Relaxed point defects in YO4Au2Ca2Cl (P-3m1)

Each is one defect in a periodic cell, named by the atoms that it adds and removes. Nearby atoms may have rearranged, and its site needn't be the most stable one. Unless it was free, the lattice is the bulk crystal's, which may come from another functional.

One interstitial Ca atom (Au14Ca15Cl7O28Y7, charge +1, atomic moments summing to 0.7 μB), loosely relaxed in r2SCAN:
71
Lattice="7.3372 6.3542 0 -1.8343 9.5313 0 0 0 15.3171" pbc="T T T"
Y 5.539 9.494 0.122
O 0.149 2.002 0.811
O 1.819 5.224 0.89
O 5.583 5.304 0.879
O -0.039 8.512 0.934
O 1.781 11.646 0.913
O 3.572 8.385 0.974
O 5.493 11.784 0.975
Ca 0.799 1.492 2.841
Au 1.831 5.262 2.905
Au 5.646 5.292 2.895
Au 1.887 11.623 2.924
Au 3.431 8.256 2.986
Au 0.092 8.353 2.955
Au 5.491 12.02 2.985
Au 5.823 9.398 3.137
O 0.195 1.993 4.936
O 1.868 5.245 4.921
O 5.587 5.302 4.911
O 1.88 11.601 4.938
O 3.62 8.371 5.003
O 0.082 8.493 4.974
O 5.557 11.771 5.002
Ca 3.74 4.224 5.546
Ca 0.048 4.167 5.57
Ca 5.577 7.409 5.596
Ca 3.744 10.553 5.554
Ca 1.838 7.324 5.7
Ca 5.564 13.834 5.706
Ca 0.128 10.556 5.878
Cl 3.743 6.313 7.648
Cl 5.558 9.51 7.612
Cl 3.699 12.676 7.63
Cl 1.901 3.211 7.665
Cl 0.051 6.31 7.67
Cl -1.801 9.523 7.695
Cl 1.958 9.486 7.695
Ca 0.055 2.116 9.725
Ca 1.886 5.272 9.74
Ca 5.553 5.286 9.712
Ca 0.064 8.432 9.715
Ca 3.732 8.45 9.737
Ca 1.927 11.632 9.718
Ca 5.544 11.615 9.681
O 0.07 10.571 10.247
O 3.73 4.216 10.329
O 1.902 7.389 10.349
O 5.551 13.731 10.283
O 0.037 4.227 10.357
O 5.57 7.4 10.355
O 3.741 10.559 10.392
Au 0.079 10.554 12.249
Au 3.722 4.227 12.332
Au 5.533 13.718 12.288
Au -0.028 4.238 12.366
Au 1.867 7.387 12.359
Au 5.506 7.434 12.363
Au 3.74 10.554 12.409
O 3.708 4.24 14.343
O 0.084 10.534 14.251
O 5.519 13.712 14.296
O -0.083 4.247 14.386
O 1.829 7.386 14.373
O 5.439 7.455 14.38
O 3.732 10.546 14.438
Y 5.499 15.876 15.02
Y 1.821 3.16 15.072
Y 3.659 6.323 15.315
Y -0.004 6.355 15.294
Y 1.852 9.504 15.266
Y 3.684 12.702 15.266

One interstitial Y atom (Au14Ca14Cl7O28Y8, charge +3), loosely relaxed in r2SCAN:
71
Lattice="7.3372 6.3542 0 -1.8343 9.5313 0 0 0 15.3171" pbc="T T T"
Y -0.029 6.349 0.107
Y 5.492 9.567 0.087
Y 3.687 12.698 0.096
Y 3.662 6.357 0.244
O 0.041 2.134 0.947
O 1.794 5.161 0.893
O 5.634 5.342 0.891
O 3.566 8.572 0.896
O -0.018 8.536 0.964
O 1.819 11.584 0.966
O 5.494 11.65 1.028
Y -0.013 10.612 1.671
Au 1.792 5.234 2.92
Au 5.579 5.299 2.919
Au 3.64 8.544 2.924
Au -0.266 2.315 3.014
Au -0.007 8.173 3.025
Au 5.495 11.633 3.043
Au 2.135 11.74 3.028
O 1.831 5.289 4.921
O 5.514 5.287 4.92
O 3.675 8.477 4.926
O -0.032 2.157 4.986
O -0.007 8.411 4.997
O 1.895 11.65 5.001
O 5.503 11.639 5.041
Ca 3.675 4.257 5.633
Ca 1.868 7.392 5.646
Ca 5.485 7.395 5.636
Ca 0.017 4.267 5.714
Ca 0.004 10.583 5.657
Ca 3.699 10.553 5.729
Ca 5.47 13.753 5.709
Cl 0.019 0.016 7.681
Cl 1.849 3.151 7.681
Cl 3.675 6.349 7.655
Cl 0.031 6.375 7.679
Cl 1.811 9.53 7.688
Cl 5.516 9.49 7.682
Cl 3.638 12.72 7.681
Ca 5.506 11.649 9.613
Ca 1.839 5.292 9.701
Ca 5.51 5.296 9.703
Ca 3.667 8.472 9.703
Ca 0.003 2.111 9.754
Ca 0.009 8.476 9.759
Ca 1.829 11.653 9.758
O -0.011 4.245 10.335
O 3.687 10.597 10.332
O 5.507 13.747 10.339
O 3.675 4.245 10.385
O 1.844 7.405 10.384
O 5.498 7.409 10.381
O 0.002 10.59 10.522
Au -0.08 4.299 12.323
Au 3.747 10.631 12.322
Au 5.5 13.678 12.329
Au 3.73 4.291 12.379
Au 1.848 7.334 12.377
Au 5.425 7.441 12.372
Au -0.004 10.592 12.505
O -0.13 4.334 14.345
O 3.784 10.659 14.344
O 3.785 4.337 14.405
O 1.851 7.261 14.403
O 5.344 7.471 14.397
O 5.493 13.632 14.353
O -0.008 10.604 14.569
Y 1.821 3.429 14.775
Y 7.12 6.244 14.784
Y 2.031 9.413 14.802

One interstitial Y atom (Au14Ca14Cl7O28Y8, charge +2, atomic moments summing to 0.7 μB), loosely relaxed in r2SCAN:
71
Lattice="7.3372 6.3542 0 -1.8343 9.5313 0 0 0 15.3171" pbc="T T T"
Y -0.157 6.369 0.024
Y 3.504 6.428 0.036
Y 3.569 12.839 0.02
Y 5.335 9.601 0.102
O 0.026 2.118 0.736
O 1.677 5.26 0.856
O 5.44 5.435 0.873
O 3.439 8.517 0.971
O 5.34 11.813 1.005
O -0.289 8.993 1.141
O 1.321 11.685 1.086
Y 1.136 1.485 2.434
Au 1.838 5.235 2.871
Au 5.614 5.286 2.883
Au 3.484 8.329 2.987
Au 1.995 11.676 3.026
Au 5.474 11.886 3.018
Au 0.059 8.349 3.068
Au 6.033 9.246 3.07
O 0.449 1.867 4.554
O 2.008 5.159 4.875
O 5.705 5.208 4.895
O 3.768 8.288 4.986
O 2.112 11.557 5.015
O 5.691 11.642 5.01
O 0.215 8.31 5.061
Ca 0.197 4.059 5.47
Ca 5.756 7.335 5.454
Ca 3.868 4.176 5.621
Ca 3.907 10.44 5.643
Ca 2.005 7.213 5.74
Ca 5.657 13.706 5.742
Ca 0.281 10.453 5.771
Cl 1.965 3.122 7.603
Cl 5.702 9.409 7.572
Cl -1.713 9.493 7.625
Cl 0.144 6.226 7.691
Cl 3.848 6.263 7.673
Cl 2.045 9.425 7.705
Cl 3.798 12.622 7.677
Ca 0.097 2.072 9.687
Ca 5.607 5.25 9.724
Ca 0.106 8.38 9.691
Ca 1.965 11.596 9.708
Ca 5.584 11.582 9.691
Ca 1.93 5.246 9.761
Ca 3.753 8.418 9.78
O 0.111 10.52 10.219
O 5.603 13.694 10.345
O 0.081 4.178 10.361
O 3.778 4.179 10.352
O 1.928 7.356 10.441
O 5.613 7.369 10.366
O 3.778 10.534 10.441
Au 0.044 10.558 12.214
Au -0.097 4.279 12.35
Au 5.514 13.729 12.345
Au 3.713 4.232 12.351
Au 1.76 7.438 12.442
Au 5.45 7.465 12.358
Au 3.654 10.621 12.451
O -0.061 10.619 14.214
O 3.616 4.319 14.368
O -0.261 4.375 14.366
O 5.26 7.558 14.367
O 5.397 13.78 14.371
O 1.597 7.504 14.47
O 3.516 10.709 14.489
Y 1.679 3.291 14.885
Y 7.149 6.445 14.918
Y 1.682 9.618 15.267

O in place of one Ca atom (Au14Ca13Cl7O29Y7, charge -2), loosely relaxed in r2SCAN:
70
Lattice="7.3372 6.3542 0 -1.8343 9.5313 0 0 0 15.3171" pbc="T T T"
Y 5.567 9.5 0.011
Y 3.687 6.354 0.14
Y -1.808 9.478 0.069
O 0.099 2.122 0.84
O 1.826 5.183 0.798
O 1.811 11.673 0.766
O 0.055 8.354 0.909
O 3.677 8.5 0.946
O 5.562 11.645 0.898
O 5.548 5.215 0.992
Au 1.791 5.225 2.82
Au 1.792 11.655 2.797
Au 0.032 2.125 2.855
Au -0.009 8.426 2.915
Au 5.505 11.642 2.915
Au 5.485 5.267 2.99
Au 3.66 8.481 2.95
O 1.759 5.285 4.839
O 1.782 11.636 4.816
O -0.031 2.116 4.87
O -0.061 8.488 4.921
O 3.629 8.476 4.95
O 5.461 11.64 4.924
O 5.421 5.306 4.988
Ca 1.778 7.406 5.524
Ca -0.041 4.209 5.599
Ca 3.575 4.208 5.551
Ca 5.481 7.436 5.599
Ca -0.038 10.607 5.598
Ca 3.609 10.601 5.586
Ca 5.441 13.771 5.58
Cl -0.057 6.336 7.519
Cl 3.593 6.385 7.54
Cl 7.288 6.353 7.523
Cl 1.758 9.524 7.548
Cl 1.828 3.191 7.556
Cl 5.416 9.532 7.57
Cl 3.578 12.706 7.556
Ca 5.494 5.386 9.514
Ca -0.129 8.407 9.549
Ca 1.766 5.308 9.58
Ca 3.567 8.531 9.633
Ca 5.363 11.607 9.596
O 3.662 4.439 10.349
O -0.092 4.584 10.325
O 1.742 7.437 10.268
O 5.362 13.734 10.275
O -0.096 10.333 10.402
O 3.527 10.625 10.371
Ca 1.554 11.734 10.373
O 5.057 7.239 10.494
Au -0.133 4.454 12.284
Au 1.798 7.436 12.291
Au 5.461 13.763 12.29
Au 3.792 4.603 12.363
Au 5.181 7.113 12.445
Au -0.127 10.241 12.376
Au 3.709 10.53 12.37
O 2.717 2.84 12.574
O -0.046 4.184 14.295
O 1.907 7.389 14.335
O 5.511 13.762 14.331
O 3.854 4.406 14.366
O -0.036 10.402 14.396
O 3.742 10.536 14.388
O 5.514 7.337 14.452
Y 1.916 3.125 14.839
Y 0.04 6.298 15.152
Y 1.851 9.495 15.255
Y 3.723 12.68 15.285

O in place of one Ca atom (Au14Ca13Cl7O29Y7, charge -4), relaxed in r2SCAN:
70
Lattice="7.3372 6.3542 0 -1.8343 9.5313 0 0 0 15.3171" pbc="T T T"
Y 0.043 6.347 0.033
Y -1.802 9.539 0.006
Y 5.545 9.524 0.128
Y 1.873 3.171 0.153
O 5.506 5.275 0.896
O 0.094 8.481 0.861
O 3.619 8.474 0.854
O 1.933 11.582 0.872
O 1.9 5.342 1.009
O 5.52 11.688 1.005
O 0.036 2.084 1.084
Au 5.48 5.24 2.906
Au 3.607 8.413 2.86
Au 0.019 8.488 2.875
Au 1.855 11.555 2.882
Au 1.75 5.259 3.038
Au 5.589 11.616 3.041
Au 0.026 2.176 3.105
O 3.592 8.37 4.846
O 5.453 5.217 4.902
O -0.044 8.489 4.866
O 1.803 11.542 4.871
O 1.684 5.213 5.044
O 5.582 11.582 5.047
O -0.005 2.191 5.101
Ca 3.592 4.152 5.52
Ca 5.481 7.372 5.546
Ca 3.674 10.512 5.531
Ca 1.756 7.372 5.607
Ca 5.49 13.745 5.613
Ca -0.044 10.555 5.719
Ca -0.033 4.194 6.36
Cl 5.087 9.245 7.433
Cl 2.253 2.967 7.547
Cl 3.555 6.207 7.532
Cl 7.154 6.369 7.537
Cl -0.044 6.92 7.596
Cl 1.867 9.514 7.563
Cl 3.737 12.635 7.559
O -0.06 4.289 8.528
Ca 1.618 5.064 9.639
Ca 5.339 5.308 9.593
Ca 5.631 11.555 9.582
Ca 3.791 8.446 9.666
Ca 1.825 11.487 9.702
Ca -0.021 8.024 10.19
O 2.116 7.255 10.31
O 3.573 4.085 10.365
O 3.753 10.556 10.351
O 5.148 13.732 10.394
O 5.388 7.261 10.5
O 0.345 10.164 10.534
O -0.062 5.727 10.958
Au 2.116 7.31 12.32
Au 3.78 10.571 12.346
Au 3.626 4.138 12.365
Au 5.207 13.79 12.399
Au 5.457 7.33 12.455
Au 0.174 10.414 12.463
Au -0.033 4.892 12.709
O 3.651 4.206 14.411
O 1.867 7.363 14.356
O 3.793 10.588 14.381
O 5.536 13.784 14.43
O 5.577 7.458 14.498
O -0.035 10.672 14.471
O 0.048 4.126 14.587
Y 1.87 9.529 15.091
Y 3.702 6.354 15.221
Y 3.713 12.705 15.246

O in place of one Ca atom (Au14Ca13Cl7O29Y7, charge -1, atomic moments summing to 0.9 μB), loosely relaxed in r2SCAN:
70
Lattice="7.3372 6.3542 0 -1.8343 9.5313 0 0 0 15.3171" pbc="T T T"
Y 5.562 9.499 0.021
Y -1.808 9.479 0.093
Y 3.688 6.344 0.166
O 0.106 2.128 0.817
O 1.828 5.17 0.799
O 1.807 11.68 0.763
O 0.052 8.368 0.923
O 3.691 8.493 0.944
O 5.558 11.636 0.899
O 5.548 5.21 0.986
Au 0.034 2.128 2.837
Au 1.793 5.217 2.824
Au 1.792 11.658 2.796
Au -0.012 8.431 2.93
Au 5.505 11.636 2.918
Au 5.484 5.263 2.987
Au 3.663 8.479 2.951
O 1.758 5.281 4.839
O 1.784 11.639 4.813
O -0.028 2.115 4.851
O -0.062 8.488 4.932
O 3.631 8.477 4.947
O 5.462 11.638 4.925
O 5.419 5.304 4.983
Ca 1.781 7.404 5.515
Ca -0.041 4.203 5.591
Ca 3.575 4.208 5.551
Ca 5.484 7.436 5.584
Ca -0.037 10.611 5.589
Ca 3.609 10.601 5.58
Ca 5.439 13.77 5.574
Cl -0.059 6.325 7.526
Cl 3.598 6.392 7.547
Cl 7.287 6.359 7.527
Cl 1.825 3.19 7.584
Cl 1.756 9.526 7.554
Cl 5.422 9.53 7.583
Cl 3.574 12.713 7.569
Ca 1.795 5.336 9.547
Ca 5.507 5.382 9.499
Ca -0.127 8.399 9.495
Ca 3.556 8.54 9.613
Ca 5.338 11.613 9.559
O -0.087 4.626 10.348
O 1.729 7.447 10.286
Ca 1.555 11.743 10.313
O 5.382 13.729 10.283
O 3.665 4.446 10.357
O -0.082 10.312 10.415
O 3.523 10.632 10.37
O 5.022 7.218 10.51
Au -0.121 4.502 12.283
Au 1.755 7.468 12.307
Au 5.508 13.765 12.295
Au 3.78 4.587 12.361
Au -0.067 10.2 12.37
Au 3.698 10.536 12.369
Au 5.131 7.059 12.451
O 2.691 2.84 12.561
O -0.05 4.206 14.269
O 1.896 7.395 14.344
O 5.526 13.762 14.331
O 3.848 4.403 14.352
O 5.506 7.322 14.438
O -0.024 10.385 14.379
O 3.74 10.532 14.384
Y 1.914 3.122 14.858
Y 0.042 6.308 15.221
Y 1.86 9.496 15.302
Y 3.726 12.676 15.297

O in place of one Ca atom (Au14Ca13Cl7O29Y7, charge -3, atomic moments summing to 0.9 μB), loosely relaxed in r2SCAN:
70
Lattice="7.3372 6.3542 0 -1.8343 9.5313 0 0 0 15.3171" pbc="T T T"
Y 3.703 6.343 0.058
Y -1.812 9.467 0.06
O 1.838 5.202 0.79
O 1.818 11.646 0.766
O 0.099 2.109 0.855
O 0.066 8.323 0.921
O 3.675 8.482 0.938
O 5.566 11.641 0.896
O 5.551 5.212 0.997
Au 1.802 5.232 2.809
Au 1.791 11.643 2.792
Au 0.036 2.115 2.864
Au -0.002 8.405 2.921
Au 3.661 8.475 2.94
Au 5.51 11.642 2.907
Au 5.492 5.272 2.99
O 1.766 5.286 4.834
O 1.776 11.638 4.815
O -0.035 2.112 4.882
O -0.061 8.486 4.928
O 3.634 8.479 4.944
O 5.46 11.644 4.919
O 5.421 5.314 4.99
Ca 1.783 7.407 5.521
Ca -0.039 4.213 5.584
Ca 3.579 4.209 5.554
Ca 5.477 7.438 5.614
Ca -0.04 10.605 5.603
Ca 3.608 10.606 5.58
Ca 5.436 13.773 5.583
Cl 1.815 3.19 7.534
Cl -0.056 6.331 7.506
Cl 7.288 6.346 7.526
Cl 3.597 6.387 7.536
Cl 1.755 9.513 7.526
Cl 3.588 12.724 7.532
Cl 5.411 9.551 7.558
Ca 1.766 5.282 9.577
Ca 5.488 5.46 9.597
Ca -0.126 8.374 9.569
Ca 3.557 8.564 9.641
Ca 5.321 11.62 9.61
O 1.763 7.407 10.243
O 3.665 4.445 10.311
O -0.119 4.608 10.316
O 5.344 13.737 10.271
O -0.114 10.291 10.406
O 3.484 10.654 10.38
O 5.149 7.397 10.45
Ca 1.489 11.754 10.586
Au -0.151 4.454 12.279
Au 3.829 4.661 12.342
Au 1.824 7.396 12.269
Au 5.43 13.748 12.292
Au 5.299 7.347 12.42
Au -0.203 10.082 12.387
Au 3.718 10.541 12.375
O 2.599 2.781 12.686
O -0.043 4.176 14.292
O 1.906 7.379 14.316
O 5.51 13.746 14.337
O 3.881 4.395 14.368
O -0.046 10.341 14.412
O 3.75 10.525 14.394
O 5.545 7.359 14.46
Y 1.938 3.101 14.801
Y 0.045 6.286 15.142
Y 1.851 9.48 15.231
Y 5.577 9.484 15.311
Y 3.712 12.677 15.252

O in place of one Ca atom (Au14Ca13Cl7O29Y7, charge +1, atomic moments summing to 0.9 μB), loosely relaxed in r2SCAN:
70
Lattice="7.3372 6.3542 0 -1.8343 9.5313 0 0 0 15.3171" pbc="T T T"
Y 3.629 6.333 0.034
Y 1.826 3.168 0.052
Y 5.477 9.552 0.079
Y 5.501 15.857 0.081
O -0.014 2.113 0.932
O 1.804 5.297 0.914
O 5.478 5.277 0.915
O 0.01 8.454 0.922
O 3.638 8.461 0.922
O 1.823 11.627 0.901
O 5.492 11.67 0.919
Au 1.809 5.316 2.935
Au 5.511 5.308 2.936
Au 0.02 8.471 2.947
Au 3.66 8.463 2.947
Au 1.842 11.617 2.923
Au 5.521 11.661 2.942
Au -0.01 2.121 2.95
O 1.823 5.315 4.941
O 5.528 5.32 4.944
O 1.862 11.623 4.931
O 0.006 2.132 4.955
O 0.028 8.492 4.959
O 3.682 8.462 4.958
O 5.541 11.665 4.952
Ca 3.678 4.233 5.513
Ca 0.015 4.235 5.648
Ca 1.846 7.418 5.606
Ca 5.527 7.425 5.636
Ca 0.007 10.613 5.614
Ca 3.711 10.589 5.582
Ca 5.525 13.789 5.594
Cl 1.96 3.267 7.56
Cl 0.01 6.332 7.737
Cl 3.696 6.379 7.666
Cl -1.811 9.504 7.65
Cl 5.463 9.54 7.658
Cl 1.765 9.563 7.715
Cl 3.718 12.684 7.658
Ca 1.907 5.31 9.647
Ca 5.612 5.261 9.629
Ca 3.63 8.514 9.649
Ca 1.826 11.761 9.608
Ca -0.078 8.589 9.757
Ca 5.586 11.486 9.756
O 0.295 2.293 9.942
O 3.735 4.298 10.332
O 1.75 7.455 10.296
O 3.622 10.642 10.321
O 5.578 13.641 10.326
O 1.521 1.568 10.386
O 0.309 3.709 10.384
O 5.224 7.25 10.546
Au 1.782 7.432 12.314
Au 3.638 10.613 12.339
Au 5.533 13.705 12.343
Au 0.107 3.942 12.39
Au 3.685 4.266 12.35
Au 5.409 7.354 12.445
Au -0.207 10.808 12.389
O 1.832 7.399 14.331
O -0.031 4.223 14.355
O 3.635 4.232 14.367
O 5.517 7.424 14.403
O -0.031 10.567 14.356
O 3.673 10.574 14.354
O 5.488 13.781 14.355
Y -0.018 6.361 15.286
Y 1.829 9.513 15.292
Y 3.648 12.701 15.29

O in place of one Y atom (Au14Ca14Cl7O29Y6, charge +1, atomic moments summing to 3.6 μB), loosely relaxed in r2SCAN:
70
Lattice="7.3372 6.3542 0 -1.8343 9.5313 0 0 0 15.3171" pbc="T T T"
Y 1.828 3.165 0.1
Y 1.812 9.523 0.093
O 5.458 11.654 0.938
O 1.806 5.285 0.971
O 3.652 8.478 0.972
O 1.874 11.663 1.004
O 5.21 5.16 1.066
O -0.091 2.553 1.204
O 0.338 8.169 1.203
Au 5.377 5.243 2.98
Au 1.809 5.29 2.986
Au 3.648 8.454 2.981
Au 1.833 11.649 3.009
Au 5.474 11.645 2.95
Au -0.064 2.231 3.081
Au 0.088 8.351 3.086
O -0.033 2.077 5.041
O 1.806 5.287 5.002
O 5.48 5.282 4.956
O 3.633 8.433 4.996
O -0.044 8.458 5.046
O 1.798 11.641 5.022
O 5.491 11.624 4.97
Ca -0.023 4.234 5.648
Ca 3.63 4.221 5.637
Ca 3.647 10.565 5.571
Ca 5.457 13.716 5.632
Ca 1.819 7.386 5.674
Ca 5.445 7.39 5.658
Ca -0.007 10.582 5.679
Cl 7.276 6.315 7.644
Cl 1.833 9.504 7.643
Cl 1.803 3.191 7.654
Cl -0.034 6.317 7.671
Cl 3.639 6.327 7.681
Cl 5.454 9.522 7.655
Cl 3.65 12.69 7.65
Ca -0.054 2.124 9.642
Ca -0.017 8.423 9.64
Ca 1.819 11.64 9.632
Ca 5.45 5.265 9.711
Ca 3.625 8.466 9.699
Ca 5.463 11.619 9.709
Ca 1.802 5.27 9.77
O -0.062 10.554 10.145
O -0.048 4.209 10.341
O 3.644 4.197 10.343
O 1.807 7.404 10.335
O 5.477 7.391 10.346
O 3.627 10.574 10.334
O 5.474 13.76 10.339
Au 0.199 10.697 12.097
Au 5.368 7.462 12.318
Au 5.484 13.656 12.312
Au -0.011 4.198 12.356
Au 3.636 4.234 12.362
Au 1.793 7.424 12.352
Au 3.631 10.576 12.353
O 0.599 10.937 14.019
O 5.2 7.562 14.233
O 5.489 13.457 14.226
O 0.013 4.177 14.366
O 3.613 4.255 14.374
O 1.777 7.431 14.363
O 3.628 10.581 14.372
O -0.368 10.389 14.983
Y -0.015 6.288 15.279
Y 3.603 6.366 15.303
Y 5.447 9.56 15.273
Y 3.62 12.707 15.282

O in place of one Y atom (Au14Ca14Cl7O29Y6, charge -1, atomic moments summing to 1.8 μB), loosely relaxed in r2SCAN:
70
Lattice="7.3372 6.3542 0 -1.8343 9.5313 0 0 0 15.3171" pbc="T T T"
Y 1.806 3.15 0.102
Y 1.795 9.502 0.099
O 1.797 5.268 0.972
O 3.641 8.465 1.015
O 1.864 11.646 1.016
O 5.445 11.646 0.981
O 5.142 5.102 1.071
O -0.094 2.6 1.186
O 0.371 8.128 1.183
Au 5.326 5.209 3.008
Au 1.804 5.283 2.986
Au 3.634 8.448 3.016
Au 1.832 11.645 3.015
Au 5.469 11.635 2.983
Au -0.061 2.306 3.097
Au 0.142 8.311 3.093
O 1.805 5.29 5.012
O 5.47 5.283 5.01
O 3.638 8.444 5.037
O 1.807 11.645 5.036
O 5.485 11.634 5.01
O -0.031 2.102 5.085
O -0.026 8.459 5.078
Ca -0.024 4.242 5.646
Ca 3.63 4.228 5.625
Ca 5.465 7.39 5.63
Ca -0.015 10.584 5.636
Ca 3.648 10.573 5.582
Ca 5.463 13.744 5.6
Ca 1.821 7.388 5.668
Cl 1.808 3.196 7.649
Cl 7.288 6.327 7.646
Cl 1.832 9.515 7.645
Cl -0.027 6.327 7.672
Cl 3.642 6.334 7.683
Cl 5.456 9.53 7.666
Cl 3.658 12.702 7.651
Ca 1.831 11.653 9.618
Ca -0.051 2.123 9.658
Ca 5.473 5.292 9.745
Ca -0.022 8.434 9.655
Ca 3.626 8.479 9.724
Ca 5.468 11.625 9.727
Ca 1.811 5.281 9.765
O -0.041 10.57 10.122
O -0.032 4.215 10.31
O 3.651 4.208 10.306
O 1.803 7.409 10.315
O 5.474 7.416 10.298
O 3.624 10.591 10.333
O 5.482 13.76 10.281
Au 0.213 10.701 12.085
Au -0.005 4.197 12.334
Au 3.626 4.225 12.332
Au 1.791 7.42 12.34
Au 5.33 7.496 12.302
Au 5.487 13.599 12.282
Au 3.623 10.578 12.365
O 0.665 10.958 13.994
O 5.126 7.589 14.241
O 5.48 13.357 14.216
O 0.008 4.169 14.337
O 3.608 4.249 14.334
O 1.771 7.415 14.343
O 3.625 10.562 14.378
O -0.328 10.4 14.959
Y -0.044 6.3 15.29
Y 3.626 6.347 15.313
Y 5.454 9.521 15.288
Y 3.63 12.708 15.279

O in place of one Y atom (Au14Ca14Cl7O29Y6, charge -3), loosely relaxed in r2SCAN:
70
Lattice="7.3372 6.3542 0 -1.8343 9.5313 0 0 0 15.3171" pbc="T T T"
Y 1.821 3.197 0.011
Y 3.668 6.417 0.009
Y -0.021 6.442 0.11
Y 3.66 12.798 0.081
O 1.807 5.344 0.958
O 3.71 8.54 0.999
O 5.467 11.641 1.018
O 1.838 11.675 1.029
O -0.004 2.573 1.081
O 4.971 5.126 1.185
O 0.518 8.301 1.188
Au 0.007 2.334 3.034
Au 1.833 5.318 2.97
Au 3.677 8.516 2.995
Au 5.491 11.638 3.013
Au 1.842 11.669 3.026
Au 5.259 5.23 3.117
Au 0.24 8.403 3.122
O 1.845 5.305 5.009
O 3.668 8.488 5.031
O 5.507 11.645 5.045
O 0.015 2.128 5.06
O 5.505 5.307 5.132
O 0.007 8.488 5.137
O 1.835 11.665 5.056
Ca 0.017 4.248 5.588
Ca 3.658 4.245 5.63
Ca 1.853 7.413 5.608
Ca 5.511 7.436 5.565
Ca 0.004 10.608 5.615
Ca 3.666 10.597 5.589
Ca 5.507 13.769 5.579
Cl 0.001 0.036 7.645
Cl 0.025 6.343 7.632
Cl 5.502 9.524 7.645
Cl 3.651 12.698 7.641
Cl 1.834 3.196 7.673
Cl 3.649 6.377 7.663
Cl 1.867 9.553 7.67
Ca 5.481 5.316 9.648
Ca 0.023 8.497 9.644
Ca 5.5 11.629 9.589
Ca 1.828 5.308 9.737
Ca 3.666 8.493 9.743
Ca 1.854 11.663 9.743
Ca 0.008 2.127 9.753
O 5.506 13.787 10.086
O 5.509 7.41 10.229
O 0.01 10.588 10.243
O -0.019 4.258 10.264
O 3.672 4.257 10.279
O 1.825 7.429 10.277
O 3.695 10.611 10.309
Au 5.517 13.443 12.051
Au 0.011 4.273 12.302
Au 3.676 4.281 12.313
Au 1.791 7.436 12.311
Au 5.323 7.52 12.252
Au 0.176 10.706 12.268
Au 3.673 10.625 12.355
O 5.508 12.905 13.955
O 5.098 7.667 14.197
O 0.375 10.859 14.22
O 0.05 4.269 14.296
O 3.685 4.308 14.309
O 1.758 7.443 14.305
O 3.657 10.647 14.367
O 5.484 14.098 14.886
Y 1.821 9.58 15.295
Y 5.535 9.555 15.268

O in place of one Y atom (Au14Ca14Cl7O29Y6, charge -5), relaxed in r2SCAN:
70
Lattice="7.3372 6.3542 0 -1.8343 9.5313 0 0 0 15.3171" pbc="T T T"
Y 3.601 6.371 0.029
Y 1.563 9.64 0.404
Y 1.61 2.784 0.478
O 1.852 5.033 0.957
O 3.563 8.556 1.031
O 5.443 11.72 0.955
O 2.145 11.879 0.955
O 5.189 5.241 1.097
O 0.539 7.775 1.145
O -0.494 2.64 1.179
O 0.099 10.585 1.843
Au 1.855 5.171 2.972
Au 3.617 8.508 3.031
Au 5.46 11.677 2.97
Au 2.271 11.924 2.957
Au 5.321 5.303 3.063
Au 0.186 7.869 3.069
Au 6.834 8.783 3.121
Ca -0.031 10.559 4.068
O 1.819 5.3 5.021
O -0.039 8.465 5.024
O 1.818 11.636 4.955
O 5.486 11.635 5.035
O -0.008 2.072 5.076
O 5.45 5.285 5.109
O 3.661 8.45 5.071
Ca -0.004 4.2 5.602
Ca 3.612 4.181 5.628
Ca 1.794 7.431 5.638
Ca 3.62 10.588 5.587
Ca 5.483 13.774 5.589
Ca 5.512 7.392 5.672
Cl -0.03 6.33 7.642
Cl 3.648 12.671 7.638
Cl 1.8 3.195 7.68
Cl 7.305 6.334 7.682
Cl 3.625 6.352 7.654
Cl 1.835 9.524 7.678
Cl 5.478 9.547 7.665
Ca -0.001 2.091 9.686
Ca 1.798 5.276 9.705
Ca 5.49 5.303 9.665
Ca -0.01 8.494 9.669
Ca 3.624 8.482 9.7
Ca 1.791 11.634 9.676
Ca 5.476 11.622 9.735
O 5.495 13.768 10.146
O 3.651 4.226 10.165
O 1.799 7.403 10.221
O 5.482 7.42 10.199
O -0.024 4.201 10.268
O -0.021 10.581 10.314
O 3.623 10.595 10.274
Au 3.761 4.363 12.194
Au 5.241 7.523 12.22
Au 5.574 13.575 12.167
Au -0.006 4.098 12.307
Au 1.802 7.321 12.264
Au 3.56 10.641 12.322
Au 0.146 10.676 12.352
O 3.902 4.5 14.149
O 5.646 13.327 14.106
O 1.776 7.251 14.242
O 4.976 7.64 14.164
O -0.032 3.989 14.293
O 3.511 10.711 14.311
O 0.283 10.766 14.317
Y 5.274 9.581 15.149
Y 0.03 6.126 15.188
Y 3.724 12.921 15.19
